Relaxed structures: P42/nmc ZrO2(101) on R-3m NiBr2(0001)

1 cell of ZrO2(101) on 2 of NiBr2(0001), with [010] along [11-20]; the film is strained by +1.3% and −0.2% in the plane and −0.1% along its normal. The learned potential PET-MAD placed the film on the substrate, for up to three pairs of terminations. DFT then relaxed up to 6 Å on each side of the interface, with the rest of the substrate held and the rest of the film rigid, and the same atoms of each slab alone.

The interface (12 Br, 6 Ni, 28 O and 14 Zr atoms), relaxed in r2SCAN+rVV10:
60
Lattice="3.6429 0 0 0 6.3097 0 0 0 50.4" pbc="T T F"
Br 0 0 6.691
Br 1.821 3.155 6.691
Ni 1.821 1.052 8.11
Ni 0 4.206 8.11
Br 0 2.103 9.529
Br 1.821 5.258 9.529
Br 1.821 1.052 12.762
Br 0 4.206 12.762
Ni 0 2.103 14.181
Ni 1.821 5.258 14.181
Br 0 0 15.6
Br 1.821 3.155 15.6
Br 0 2.1 18.841
Br 1.821 5.26 18.848
Ni 3.642 0 20.271
Ni 1.823 3.154 20.26
Br 1.817 1.059 21.672
Br 0.007 4.196 21.681
O 1.954 5.369 24.273
O 3.574 1.868 24.548
Zr 1.777 0.898 25.128
Zr 3.442 4.109 25.227
O 1.696 3.289 25.801
O 0.05 5.987 26.053
O 1.84 1.105 27.189
O 3.531 3.845 27.472
Zr 1.7 2.979 28.056
Zr 3.558 6.138 28.098
O 1.745 5.291 28.666
O 3.626 1.707 28.956
O 1.764 3.152 30.127
O 3.585 5.848 30.441
Zr 3.586 1.853 31.023
Zr 1.762 5.016 31.017
O 1.764 1.026 31.606
O 3.585 3.718 31.913
O 1.764 5.192 33.081
O 3.585 1.578 33.394
Zr 1.762 0.747 33.971
Zr 3.586 3.893 33.977
O 1.764 3.067 34.56
O 3.585 5.759 34.867
O 1.764 0.923 36.034
O 3.585 3.619 36.348
Zr 1.762 2.788 36.925
Zr 3.586 5.934 36.93
O 1.764 5.107 37.514
O 3.585 1.49 37.82
O 1.709 2.941 38.984
O 3.612 5.649 39.283
Zr 1.802 4.81 39.85
Zr 0.026 1.66 39.892
O 1.838 0.8 40.466
O 3.483 3.517 40.773
O 1.625 4.969 41.889
O 0.031 1.328 42.142
Zr 1.943 0.522 42.718
Zr 3.571 3.738 42.834
O 1.784 2.766 43.418
O 3.343 5.565 43.706

The strained slab of P42/nmc ZrO2(101) alone (28 O and 14 Zr atoms), relaxed in r2SCAN+rVV10:
42
Lattice="3.6429 0 0 0 6.3097 0 0 0 33.6" pbc="T T F"
O 1.965 5.363 7.09
O 3.575 1.866 7.362
Zr 1.788 0.885 7.948
Zr 3.439 4.104 8.058
O 1.696 3.288 8.633
O 0.045 5.987 8.876
O 1.837 1.1 10.012
O 3.533 3.845 10.299
Zr 1.703 2.974 10.879
Zr 3.562 6.136 10.921
O 1.746 5.29 11.491
O 3.623 1.706 11.78
O 1.764 3.149 12.951
O 3.585 5.845 13.265
Zr 3.586 1.85 13.847
Zr 1.762 5.014 13.841
O 1.764 1.024 14.43
O 3.585 3.716 14.737
O 1.764 5.189 15.905
O 3.585 1.576 16.218
Zr 1.762 0.745 16.795
Zr 3.586 3.891 16.8
O 1.764 3.064 17.384
O 3.585 5.756 17.691
O 1.764 0.92 18.858
O 3.585 3.616 19.172
Zr 1.762 2.785 19.748
Zr 3.586 5.931 19.754
O 1.764 5.105 20.338
O 3.585 1.487 20.644
O 1.709 2.938 21.808
O 3.612 5.647 22.107
Zr 0.026 1.657 22.716
Zr 1.802 4.807 22.674
O 1.837 0.798 23.29
O 3.483 3.515 23.597
O 1.625 4.967 24.713
O 0.031 1.325 24.966
Zr 1.943 0.52 25.542
Zr 3.571 3.736 25.657
O 1.784 2.763 26.242
O 3.343 5.563 26.53
